Relaxed structures from a DFT study of tBuCOOH adsorbed on hydroxylated monoclinic HfO2(-111), with 2.3 terminal OH and 2.3 bridging OH per nm²

They can include metastable forms and reference structures, such as a clean host or a free molecule. Learned potentials proposed many of the starting structures, and made any amorphous part.

A slab (C5H22Hf36O80), relaxed in r2SCAN+rVV10 with the first 45 atoms held:
143
Lattice="11.8704 0 0 -4.9449 11.0328 0 0 0 32" pbc="T T F"
H 5.751 0.775 5.004
H 0.148 4.439 5
H 6.411 8.122 5.001
O 6.536 0.742 5.556
O 0.933 4.409 5.553
O 7.196 8.091 5.554
H 7.313 2.317 5.789
H 1.708 5.995 5.787
H -3.897 9.674 5.787
O 7.827 3.063 6.194
O 2.221 6.74 6.193
O -3.384 10.418 6.194
O 10.59 0.437 6.717
O 4.985 4.115 6.717
O -0.62 7.793 6.717
O 4.18 0.523 6.891
O -1.425 4.201 6.891
O 4.84 7.878 6.891
O 1.743 1.992 7.309
Hf 9.5 2.307 7.263
O 8.008 5.67 7.308
Hf 3.895 5.984 7.263
O 2.403 9.348 7.307
Hf -1.71 9.662 7.263
Hf 6.26 0.164 7.485
O 8.253 0.694 7.528
Hf 3.756 2.563 7.468
Hf 0.655 3.841 7.484
O 2.648 4.372 7.528
Hf -1.849 6.241 7.467
Hf 6.92 7.519 7.484
O -2.957 8.05 7.527
Hf 4.416 9.918 7.467
Hf 0.508 0.409 7.787
Hf 6.774 4.087 7.787
Hf 1.168 7.764 7.787
O 5.817 2.115 8.188
O 0.213 5.793 8.187
O 6.478 9.47 8.187
O -0.555 2.245 8.378
O 5.71 5.923 8.378
O 0.104 9.6 8.378
O 8.502 3.201 8.729
O 2.897 6.879 8.728
O -2.708 10.556 8.728
O 3.7 2.768 9.433
O -1.904 6.441 9.431
O 4.36 10.12 9.443
O 6.621 0.147 9.795
O 1.01 3.823 9.779
O 7.267 7.519 9.808
O 0.208 0.298 9.941
O 6.468 3.979 9.945
O 0.861 7.651 9.937
Hf 5.501 1.982 10.294
Hf -0.107 5.649 10.291
Hf 6.127 9.345 10.32
Hf -0.269 2.277 10.545
Hf 0.392 9.634 10.533
O 4.226 0.417 10.594
O -1.378 4.089 10.61
Hf 5.993 5.964 10.589
O 4.878 7.766 10.627
O 9.63 1.678 10.676
Hf 8.512 3.491 10.744
O 4.023 5.353 10.683
O -1.594 9.038 10.666
Hf -2.687 10.87 10.731
Hf 2.91 7.16 10.762
Hf 8.381 0.114 11.014
Hf 2.756 3.793 10.981
Hf -2.841 7.462 10.965
O 1.769 1.802 11.348
O 8.045 5.471 11.333
O 2.414 9.141 11.353
O 7.239 1.954 11.504
O 1.626 5.617 11.499
O -3.965 9.321 11.527
O 4.542 2.993 11.848
O -1.052 6.677 11.843
O 5.215 10.346 11.897
O -0.277 2.543 12.577
O 5.998 6.219 12.624
O 0.331 9.882 12.568
O 8.815 3.522 12.908
O 3.188 7.161 12.933
O -2.391 10.898 12.887
O 8.01 -0.001 13.087
O 2.422 3.658 13.084
O -3.169 7.334 13.072
Hf 1.469 1.694 13.503
Hf 7.738 5.336 13.475
Hf 2.09 9.017 13.466
O -0.013 5.071 13.739
Hf -3.613 9.307 13.661
O 5.586 1.382 13.757
Hf 7.588 1.922 13.794
Hf 4.491 3.217 13.811
Hf 1.991 5.6 13.806
Hf -1.118 6.874 13.805
O 6.302 8.732 13.804
Hf 5.145 10.568 13.933
O 0.269 0.098 13.986
Hf -1.262 3.469 14.037
O 6.506 3.746 13.964
O 0.874 7.448 14.013
Hf -0.606 10.834 14.038
Hf 4.999 7.176 14.179
O 9.662 1.588 14.418
O 4.054 5.22 14.424
O -1.647 8.941 14.449
O 3.855 9.018 14.414
O 3.252 1.657 14.583
O -2.341 5.335 14.574
O 0.423 2.718 15.102
O 6.751 6.258 15.071
O 1.057 10.057 15.098
H 0.936 3.469 15.5
H 1.585 10.81 15.476
O 7.324 1.319 15.729
O 1.695 5.036 15.745
H 7.143 6.705 15.824
O -3.919 9.103 15.897
H 7.1 9.551 16.136
H 8.157 1.273 16.208
O 5.459 10.028 16.207
H 2.502 4.997 16.266
O 5.04 7.824 16.298
H -3.204 9.412 16.462
C 4.955 8.994 16.767
H 2.296 8.698 17.311
H 3.219 11.002 17.779
H 3.157 7.276 17.918
C 2.964 8.334 18.095
C 4.269 9.139 18.121
H 9.817 0.183 18.383
C 3.977 10.598 18.453
H 5.464 7.502 18.924
H 2.454 8.44 19.055
C 5.234 8.542 19.16
H 6.167 9.11 19.203
H 3.584 10.667 19.47
H 4.772 8.581 20.148

A slab (C5H22Hf36O80), relaxed in r2SCAN+rVV10 with the first 45 atoms held:
143
Lattice="11.8704 0 0 -4.9449 11.0328 0 0 0 32" pbc="T T F"
H 5.751 0.775 5.004
H 0.148 4.439 5
H 6.411 8.122 5.001
O 6.536 0.742 5.556
O 0.933 4.409 5.553
O 7.196 8.091 5.554
H 7.313 2.317 5.789
H 1.708 5.995 5.787
H -3.897 9.674 5.787
O 7.827 3.063 6.194
O 2.221 6.74 6.193
O -3.384 10.418 6.194
O 10.59 0.437 6.717
O 4.985 4.115 6.717
O -0.62 7.793 6.717
O 4.18 0.523 6.891
O -1.425 4.201 6.891
O 4.84 7.878 6.891
O 1.743 1.992 7.309
Hf 9.5 2.307 7.263
O 8.008 5.67 7.308
Hf 3.895 5.984 7.263
O 2.403 9.348 7.307
Hf -1.71 9.662 7.263
Hf 6.26 0.164 7.485
O 8.253 0.694 7.528
Hf 3.756 2.563 7.468
Hf 0.655 3.841 7.484
O 2.648 4.372 7.528
Hf -1.849 6.241 7.467
Hf 6.92 7.519 7.484
O -2.957 8.05 7.527
Hf 4.416 9.918 7.467
Hf 0.508 0.409 7.787
Hf 6.774 4.087 7.787
Hf 1.168 7.764 7.787
O 5.817 2.115 8.188
O 0.213 5.793 8.187
O 6.478 9.47 8.187
O -0.555 2.245 8.378
O 5.71 5.923 8.378
O 0.104 9.6 8.378
O 8.502 3.201 8.729
O 2.897 6.879 8.728
O -2.708 10.556 8.728
O 3.699 2.767 9.433
O -1.905 6.439 9.431
O 4.36 10.12 9.444
O 6.621 0.147 9.796
O 1.009 3.823 9.779
O 7.267 7.518 9.809
O 0.208 0.298 9.941
O 6.468 3.979 9.944
O 0.861 7.651 9.937
Hf 5.502 1.982 10.295
Hf -0.107 5.648 10.291
Hf 6.126 9.345 10.321
Hf -0.269 2.277 10.546
Hf 0.392 9.634 10.532
O 4.226 0.417 10.594
O -1.379 4.089 10.611
Hf 5.993 5.963 10.589
O 4.878 7.765 10.627
O 9.63 1.678 10.677
Hf 8.511 3.49 10.745
O 4.022 5.354 10.682
O -1.594 9.038 10.665
Hf -2.688 10.87 10.73
Hf 2.909 7.161 10.763
Hf 8.381 0.113 11.017
Hf 2.756 3.793 10.981
Hf -2.842 7.461 10.965
O 1.768 1.803 11.348
O 8.044 5.47 11.335
O 2.414 9.142 11.354
O 7.24 1.954 11.505
O 1.625 5.617 11.498
O -3.965 9.32 11.527
O 4.542 2.996 11.847
O -1.053 6.676 11.842
O 5.214 10.344 11.898
O -0.279 2.54 12.578
O 5.996 6.218 12.624
O 0.33 9.881 12.566
O 8.813 3.521 12.91
O 3.187 7.16 12.932
O -2.392 10.898 12.886
O 8.009 -0.001 13.089
O 2.421 3.658 13.083
O -3.171 7.333 13.071
Hf 1.468 1.694 13.503
Hf 7.736 5.336 13.476
Hf 2.088 9.018 13.468
O 5.583 1.382 13.747
O -0.015 5.069 13.739
Hf -3.613 9.307 13.658
Hf 7.587 1.921 13.797
Hf 4.49 3.217 13.81
Hf 1.99 5.599 13.806
Hf -1.119 6.873 13.804
O 6.304 8.729 13.806
Hf 5.144 10.567 13.939
O 0.27 0.097 13.986
Hf -1.264 3.468 14.039
O 6.505 3.746 13.968
O 0.872 7.446 14.011
Hf -0.606 10.835 14.035
Hf 4.996 7.178 14.176
O 9.656 1.588 14.425
O 4.052 5.221 14.424
O -1.646 8.939 14.445
O 3.854 9.017 14.414
O 3.252 1.657 14.583
O -2.343 5.336 14.576
O 0.423 2.717 15.103
O 6.748 6.261 15.074
O 1.052 10.058 15.095
H 0.935 3.469 15.5
H 1.576 10.819 15.468
O 7.297 1.311 15.727
O 1.692 5.039 15.746
H 7.15 6.714 15.818
O -3.896 9.114 15.901
H 8.104 1.24 16.243
H 7.144 9.592 16.15
O 5.489 10.032 16.184
H 2.497 5.005 16.27
O 5.029 7.834 16.304
H -3.159 9.406 16.447
C 5.032 8.996 16.786
H 2.807 10.372 17.661
H 9.207 0.294 18.009
H 2.87 7.812 18.05
C 4.544 9.184 18.219
C 3.687 10.449 18.304
H 4.35 7.061 18.648
C 3.746 7.968 18.682
H 6.375 10.23 18.773
H 6.445 8.47 19.023
C 5.804 9.353 19.084
H 3.344 10.589 19.331
H 3.407 8.123 19.708
H 5.513 9.487 20.128

A slab (C5H22Hf36O80), relaxed in r2SCAN+rVV10 with the first 45 atoms held:
143
Lattice="11.8704 0 0 -4.9449 11.0328 0 0 0 32" pbc="T T F"
H 5.751 0.775 5.004
H 0.148 4.439 5
H 6.411 8.122 5.001
O 6.536 0.742 5.556
O 0.933 4.409 5.553
O 7.196 8.091 5.554
H 7.313 2.317 5.789
H 1.708 5.995 5.787
H -3.897 9.674 5.787
O 7.827 3.063 6.194
O 2.221 6.74 6.193
O -3.384 10.418 6.194
O 10.59 0.437 6.717
O 4.985 4.115 6.717
O -0.62 7.793 6.717
O 4.18 0.523 6.891
O -1.425 4.201 6.891
O 4.84 7.878 6.891
O 1.743 1.992 7.309
Hf 9.5 2.307 7.263
O 8.008 5.67 7.308
Hf 3.895 5.984 7.263
O 2.403 9.348 7.307
Hf -1.71 9.662 7.263
Hf 6.26 0.164 7.485
O 8.253 0.694 7.528
Hf 3.756 2.563 7.468
Hf 0.655 3.841 7.484
O 2.648 4.372 7.528
Hf -1.849 6.241 7.467
Hf 6.92 7.519 7.484
O -2.957 8.05 7.527
Hf 4.416 9.918 7.467
Hf 0.508 0.409 7.787
Hf 6.774 4.087 7.787
Hf 1.168 7.764 7.787
O 5.817 2.115 8.188
O 0.213 5.793 8.187
O 6.478 9.47 8.187
O -0.555 2.245 8.378
O 5.71 5.923 8.378
O 0.104 9.6 8.378
O 8.502 3.201 8.729
O 2.897 6.879 8.728
O -2.708 10.556 8.728
O 3.7 2.765 9.444
O -1.905 6.445 9.432
O 4.361 10.117 9.431
O 6.607 0.163 9.808
O 1.016 3.825 9.796
O 7.274 7.5 9.778
O 0.2 0.296 9.937
O 6.474 3.976 9.941
O 0.863 7.656 9.944
Hf 5.466 1.99 10.322
Hf -0.103 5.66 10.294
Hf 6.158 9.326 10.291
Hf -0.268 2.279 10.532
Hf 5.996 5.955 10.546
O 4.218 0.41 10.627
O -1.379 4.095 10.594
O 4.887 7.767 10.611
Hf 0.388 9.641 10.589
O 9.616 1.683 10.665
Hf 8.523 3.515 10.731
O 4.025 5.355 10.677
Hf 2.906 7.168 10.744
O -1.583 9.031 10.682
Hf -2.696 10.838 10.762
Hf 8.369 0.106 10.965
Hf 2.776 3.791 11.017
Hf -2.849 7.471 10.981
O 8.034 5.481 11.348
O 2.439 9.148 11.335
O 1.754 1.786 11.354
O 7.246 1.965 11.526
O 1.635 5.632 11.506
O -3.98 9.295 11.499
O -1.063 6.674 11.847
O 5.212 10.354 11.842
O 4.554 2.988 11.898
O -0.329 2.526 12.565
O 5.987 6.219 12.578
O 0.391 9.896 12.625
O 8.819 3.543 12.886
O 3.208 7.199 12.91
O -2.417 10.838 12.932
O 2.404 3.677 13.089
O -3.184 7.336 13.083
O 3.095 11.01 13.071
Hf 1.429 1.663 13.468
Hf 7.734 5.372 13.503
Hf 2.131 9.014 13.476
Hf 7.598 1.952 13.657
O -0.022 5.06 13.748
O 6.251 8.747 13.739
O 5.645 1.374 13.807
Hf 1.983 5.598 13.798
Hf -1.115 6.895 13.81
Hf -3.615 9.277 13.806
Hf 5.147 10.55 13.804
Hf 4.485 3.212 13.939
O 0.213 0.091 14.011
Hf -1.266 3.48 14.035
O 6.535 3.775 13.983
Hf 5.002 7.146 14.038
O 0.901 7.424 13.97
Hf -0.609 10.857 14.177
O 9.565 1.584 14.444
O 3.195 1.661 14.415
O 4.052 5.266 14.425
O -1.552 8.899 14.424
O -2.353 5.335 14.583
O 3.922 9.014 14.576
O 0.392 2.703 15.095
O 6.688 6.395 15.103
O 1.142 9.939 15.075
H 0.917 3.463 15.469
H 7.201 7.147 15.5
O 1.694 4.985 15.728
O 7.958 8.717 15.745
H 1.544 10.386 15.823
O 7.321 1.769 15.902
H 6.494 2.252 16.152
O 4.833 2.683 16.178
H 2.503 4.913 16.243
O 4.372 0.485 16.307
H -3.107 8.682 16.269
H 8.062 2.059 16.443
C 4.386 1.647 16.788
H 2.18 3.021 17.695
H 3.637 3.981 18.018
H 2.256 0.462 18.103
C 3.929 1.839 18.23
C 3.069 3.102 18.325
C 3.146 0.623 18.716
H 5.765 2.897 18.742
H -1.194 10.751 18.673
H 5.849 1.138 19
C 5.206 2.018 19.069
H 2.741 3.245 19.357
H 2.827 0.781 19.748
H 4.936 2.157 20.118

A slab (C5H22Hf36O80), relaxed in r2SCAN+rVV10 with the first 45 atoms held:
143
Lattice="11.8704 0 0 -4.9449 11.0328 0 0 0 32" pbc="T T F"
H 5.751 0.775 5.004
H 0.148 4.439 5
H 6.411 8.122 5.001
O 6.536 0.742 5.556
O 0.933 4.409 5.553
O 7.196 8.091 5.554
H 7.313 2.317 5.789
H 1.708 5.995 5.787
H -3.897 9.674 5.787
O 7.827 3.063 6.194
O 2.221 6.74 6.193
O -3.384 10.418 6.194
O 10.59 0.437 6.717
O 4.985 4.115 6.717
O -0.62 7.793 6.717
O 4.18 0.523 6.891
O -1.425 4.201 6.891
O 4.84 7.878 6.891
O 1.743 1.992 7.309
Hf 9.5 2.307 7.263
O 8.008 5.67 7.308
Hf 3.895 5.984 7.263
O 2.403 9.348 7.307
Hf -1.71 9.662 7.263
Hf 6.26 0.164 7.485
O 8.253 0.694 7.528
Hf 3.756 2.563 7.468
Hf 0.655 3.841 7.484
O 2.648 4.372 7.528
Hf -1.849 6.241 7.467
Hf 6.92 7.519 7.484
O -2.957 8.05 7.527
Hf 4.416 9.918 7.467
Hf 0.508 0.409 7.787
Hf 6.774 4.087 7.787
Hf 1.168 7.764 7.787
O 5.817 2.115 8.188
O 0.213 5.793 8.187
O 6.478 9.47 8.187
O -0.555 2.245 8.378
O 5.71 5.923 8.378
O 0.104 9.6 8.378
O 8.502 3.201 8.729
O 2.897 6.879 8.728
O -2.708 10.556 8.728
O 3.696 2.767 9.432
O -1.902 6.444 9.434
O 4.358 10.112 9.435
O 6.611 0.143 9.787
O 1.01 3.828 9.787
O 7.273 7.515 9.8
O 0.205 0.292 9.939
O 6.468 3.982 9.944
O 0.863 7.654 9.938
Hf 5.493 1.981 10.292
Hf -0.108 5.653 10.294
Hf 6.145 9.331 10.295
Hf -0.268 2.276 10.544
Hf 0.388 9.628 10.546
O 4.223 0.412 10.609
O -1.376 4.089 10.612
Hf 5.994 5.963 10.597
O 4.883 7.769 10.621
O 9.628 1.675 10.672
Hf 8.511 3.493 10.744
O 4.024 5.361 10.696
O -1.596 9.034 10.673
Hf -2.694 10.857 10.742
Hf 2.913 7.173 10.761
Hf 8.359 0.12 10.98
Hf 2.756 3.797 10.984
Hf -2.846 7.462 10.98
O 1.768 1.791 11.345
O 8.052 5.471 11.335
O 2.42 9.145 11.36
O 7.235 1.956 11.492
O 1.637 5.636 11.504
O -3.98 9.309 11.539
O 4.545 2.998 11.836
O -1.052 6.678 11.846
O 5.211 10.344 11.852
O -0.284 2.532 12.573
O 6.021 6.242 12.623
O 0.348 9.868 12.581
O 8.807 3.515 12.91
O -2.401 10.878 12.904
O 3.209 7.213 12.969
O 8.017 0.003 13.054
O 2.401 3.641 13.07
O -3.172 7.335 13.085
Hf 1.472 1.688 13.502
Hf 7.74 5.338 13.48
Hf 2.12 9.038 13.506
O 5.594 1.368 13.733
O 0.001 5.065 13.737
Hf -3.618 9.296 13.723
Hf 7.587 1.919 13.8
Hf 4.489 3.202 13.797
Hf 2.004 5.6 13.803
Hf -1.105 6.873 13.809
Hf 5.148 10.589 13.812
O 6.276 8.755 13.869
O 0.248 0.101 13.968
Hf -1.256 3.47 14.035
O 6.516 3.743 14.009
O 0.891 7.451 14.01
Hf -0.605 10.824 14.044
Hf 4.977 7.177 14.197
O 4.066 5.178 14.326
O 9.659 1.573 14.416
O -1.622 8.918 14.449
O 3.895 9.109 14.525
O 3.259 1.651 14.571
O -2.325 5.321 14.568
O 0.424 2.715 15.099
O 6.794 6.319 15.074
O 1.057 10.067 15.102
H 0.945 3.452 15.508
H 1.578 10.822 15.491
O 7.305 1.306 15.73
O 1.73 5.054 15.739
H 6.663 5.893 15.924
O -3.866 9.111 15.887
H 8.108 1.242 16.253
H 2.537 5.076 16.263
O 4.534 7.139 16.267
H 7.104 8.912 16.316
H -3.141 8.779 16.423
H 2.104 7.62 17.096
C 4.797 8.049 17.14
O 5.754 8.839 17.06
H 2.403 9.353 17.261
C 2.434 8.397 17.787
H 3.538 5.952 18.344
C 3.84 8.108 18.329
H 1.727 8.445 18.619
H 4.264 10.178 18.823
C 3.852 6.741 19.026
C 4.262 9.2 19.305
H 4.848 6.497 19.404
H 5.266 9.02 19.693
H 3.164 6.758 19.874
H 3.565 9.23 20.145

A slab (C5H22Hf36O80), relaxed in r2SCAN+rVV10 with the first 45 atoms held:
143
Lattice="11.8704 0 0 -4.9449 11.0328 0 0 0 32" pbc="T T F"
H 5.751 0.775 5.004
H 0.148 4.439 5
H 6.411 8.122 5.001
O 6.536 0.742 5.556
O 0.933 4.409 5.553
O 7.196 8.091 5.554
H 7.313 2.317 5.789
H 1.708 5.995 5.787
H -3.897 9.674 5.787
O 7.827 3.063 6.194
O 2.221 6.74 6.193
O -3.384 10.418 6.194
O 10.59 0.437 6.717
O 4.985 4.115 6.717
O -0.62 7.793 6.717
O 4.18 0.523 6.891
O -1.425 4.201 6.891
O 4.84 7.878 6.891
O 1.743 1.992 7.309
Hf 9.5 2.307 7.263
O 8.008 5.67 7.308
Hf 3.895 5.984 7.263
O 2.403 9.348 7.307
Hf -1.71 9.662 7.263
Hf 6.26 0.164 7.485
O 8.253 0.694 7.528
Hf 3.756 2.563 7.468
Hf 0.655 3.841 7.484
O 2.648 4.372 7.528
Hf -1.849 6.241 7.467
Hf 6.92 7.519 7.484
O -2.957 8.05 7.527
Hf 4.416 9.918 7.467
Hf 0.508 0.409 7.787
Hf 6.774 4.087 7.787
Hf 1.168 7.764 7.787
O 5.817 2.115 8.188
O 0.213 5.793 8.187
O 6.478 9.47 8.187
O -0.555 2.245 8.378
O 5.71 5.923 8.378
O 0.104 9.6 8.378
O 8.502 3.201 8.729
O 2.897 6.879 8.728
O -2.708 10.556 8.728
O 3.694 2.762 9.433
O -1.909 6.441 9.433
O 4.355 10.102 9.432
O 6.615 0.134 9.783
O 1.008 3.826 9.791
O 7.264 7.5 9.795
O 0.209 0.302 9.936
O 6.469 3.984 9.942
O 0.868 7.652 9.937
Hf 5.497 1.968 10.28
Hf -0.116 5.657 10.296
Hf 6.153 9.328 10.293
Hf -0.27 2.277 10.544
Hf 0.392 9.621 10.544
O 4.229 0.407 10.614
O -1.379 4.093 10.622
Hf 5.992 5.957 10.603
O 9.624 1.686 10.663
Hf 8.505 3.503 10.747
O 4.018 5.349 10.68
O 4.888 7.765 10.654
O -1.587 9.037 10.667
Hf -2.697 10.849 10.749
Hf 2.917 7.159 10.761
Hf 8.365 0.125 10.968
Hf 2.752 3.793 10.985
Hf -2.855 7.478 10.981
O 1.775 1.795 11.364
O 8.03 5.48 11.36
O 2.441 9.123 11.372
O 7.235 1.96 11.481
O 1.633 5.634 11.507
O -3.976 9.309 11.501
O 4.553 2.984 11.825
O -1.059 6.694 11.836
O 5.227 10.382 11.827
O -0.282 2.52 12.576
O 5.943 6.165 12.648
O 0.376 9.867 12.571
O 8.801 3.514 12.912
O -2.403 10.865 12.917
O 8.028 0.013 13.038
O 3.226 7.148 13.015
O 2.46 3.669 13.09
O -3.179 7.345 13.079
Hf 1.471 1.679 13.509
Hf 7.707 5.352 13.506
Hf 2.131 9.029 13.505
O 5.608 1.344 13.706
O -0.016 5.064 13.681
Hf 7.604 1.917 13.796
Hf 4.526 3.106 13.774
Hf 1.936 5.602 13.821
Hf -1.129 6.885 13.798
O 6.262 8.778 13.772
Hf -3.613 9.285 13.812
Hf 5.161 10.619 13.781
O 0.259 0.109 14.005
Hf -1.268 3.473 14.026
O 6.506 3.731 14.014
O 0.885 7.445 13.991
Hf -0.601 10.782 14.037
Hf 5.017 7.257 14.198
O 9.663 1.584 14.414
O -1.542 8.911 14.411
O 4.09 5.126 14.524
O 3.916 9.14 14.492
O 3.275 1.623 14.566
O -2.329 5.33 14.558
O 0.421 2.726 15.087
O 6.793 6.38 15.08
O 1.085 10.05 15.093
H 0.923 3.474 15.504
H 4.14 5.092 15.545
H 7.286 7.095 15.548
H 1.603 10.804 15.489
O 7.298 1.299 15.712
O 1.645 5.05 15.735
O -3.869 8.746 15.754
O 4.5 7.265 16.231
H 8.07 1.266 16.284
H -3.071 8.725 16.288
H 2.331 5.049 16.414
O 4.188 5.231 17.069
C 4.472 6.438 17.216
H 6.499 8.132 17.779
H 4.135 9.006 18.026
H 6.916 6.512 18.362
C 4.804 7.012 18.583
C 6.294 7.39 18.552
H 2.891 8.03 18.818
C 3.957 8.27 18.81
H 5.139 5.084 19.522
H 6.579 7.806 19.521
H 3.491 5.685 19.694
C 4.541 5.982 19.676
H 4.214 8.711 19.775
H 4.796 6.409 20.648

A slab (C5H22Hf36O80), relaxed in r2SCAN+rVV10 with the first 45 atoms held:
143
Lattice="11.8704 0 0 -4.9449 11.0328 0 0 0 32" pbc="T T F"
H 5.751 0.775 5.004
H 0.148 4.439 5
H 6.411 8.122 5.001
O 6.536 0.742 5.556
O 0.933 4.409 5.553
O 7.196 8.091 5.554
H 7.313 2.317 5.789
H 1.708 5.995 5.787
H -3.897 9.674 5.787
O 7.827 3.063 6.194
O 2.221 6.74 6.193
O -3.384 10.418 6.194
O 10.59 0.437 6.717
O 4.985 4.115 6.717
O -0.62 7.793 6.717
O 4.18 0.523 6.891
O -1.425 4.201 6.891
O 4.84 7.878 6.891
O 1.743 1.992 7.309
Hf 9.5 2.307 7.263
O 8.008 5.67 7.308
Hf 3.895 5.984 7.263
O 2.403 9.348 7.307
Hf -1.71 9.662 7.263
Hf 6.26 0.164 7.485
O 8.253 0.694 7.528
Hf 3.756 2.563 7.468
Hf 0.655 3.841 7.484
O 2.648 4.372 7.528
Hf -1.849 6.241 7.467
Hf 6.92 7.519 7.484
O -2.957 8.05 7.527
Hf 4.416 9.918 7.467
Hf 0.508 0.409 7.787
Hf 6.774 4.087 7.787
Hf 1.168 7.764 7.787
O 5.817 2.115 8.188
O 0.213 5.793 8.187
O 6.478 9.47 8.187
O -0.555 2.245 8.378
O 5.71 5.923 8.378
O 0.104 9.6 8.378
O 8.502 3.201 8.729
O 2.897 6.879 8.728
O -2.708 10.556 8.728
O 3.698 2.77 9.432
O -1.905 6.455 9.444
O 4.364 10.12 9.434
O 6.614 0.147 9.779
O 1.003 3.839 9.794
O 7.285 7.504 9.802
O 0.206 0.295 9.942
O 6.469 3.978 9.938
O 0.867 7.654 9.943
Hf 5.492 1.975 10.292
Hf -0.137 5.672 10.326
Hf 6.162 9.329 10.297
Hf -0.269 2.283 10.542
Hf 6.003 5.959 10.544
Hf 0.393 9.632 10.545
O 4.222 0.415 10.604
O -1.388 4.088 10.613
O 4.886 7.771 10.606
O 9.627 1.679 10.676
O 4.016 5.362 10.676
Hf 2.912 7.181 10.743
O -1.58 9.037 10.695
Hf -2.698 10.851 10.749
Hf 8.507 3.491 10.752
Hf 8.363 0.117 10.98
Hf 2.753 3.794 10.975
Hf -2.82 7.457 11.032
O 1.765 1.803 11.341
O 8.03 5.467 11.364
O 2.435 9.154 11.35
O 7.229 1.944 11.497
O 1.631 5.634 11.525
O -3.965 9.3 11.524
O 4.543 3.004 11.842
O 5.213 10.358 11.848
O -1.06 6.65 11.907
O -0.274 2.554 12.576
O 5.972 6.217 12.574
O 0.402 9.929 12.565
O 8.793 3.496 12.904
O 3.209 7.213 12.906
O -2.417 10.924 12.905
O 2.415 3.662 13.082
O -3.186 7.32 13.131
O 3.092 11.022 13.082
Hf 1.469 1.688 13.499
Hf 7.727 5.349 13.509
Hf 2.128 9.047 13.505
O 5.595 1.407 13.739
Hf 1.98 5.63 13.731
Hf 7.586 1.927 13.801
Hf 4.493 3.214 13.801
O 0.004 5.074 13.843
O 6.248 8.755 13.752
Hf -3.621 9.296 13.784
Hf 5.15 10.57 13.811
O 0.239 0.101 14.005
Hf -1.276 3.464 14.04
O 6.497 3.773 14.01
Hf -1.134 6.889 13.976
Hf 5.009 7.154 14.036
O 0.918 7.459 13.978
Hf -0.607 10.84 14.018
O -1.558 8.987 14.329
O 9.664 1.571 14.42
O 4.03 5.248 14.405
O 3.259 1.681 14.577
O 9.488 5.26 14.561
O 3.915 9.024 14.576
O 0.409 2.691 15.116
O 6.668 6.389 15.1
O 1.068 10.074 15.095
H 0.926 3.408 15.532
H 7.196 7.151 15.473
H 1.587 10.826 15.49
O 7.302 1.329 15.731
O -3.869 8.636 15.702
O 1.798 5.12 15.791
H 2.693 5.013 16.136
O -0.97 7.016 16.176
H -3.035 8.465 16.152
H 8.099 1.284 16.265
H 1.178 5.965 16.65
H -1.613 9.529 16.925
C -0.313 7.177 17.225
O 0.823 6.626 17.439
H -0.02 9.896 17.585
C -1 9.481 17.826
H -2.932 7.449 17.901
C -0.867 8.042 18.349
H -1.466 10.101 18.593
C -2.241 7.481 18.743
H -2.146 6.469 19.141
H 1.046 8.419 19.312
H -2.677 8.112 19.52
C 0.059 8.034 19.564
H 0.181 7.027 19.965
H -0.37 8.666 20.344
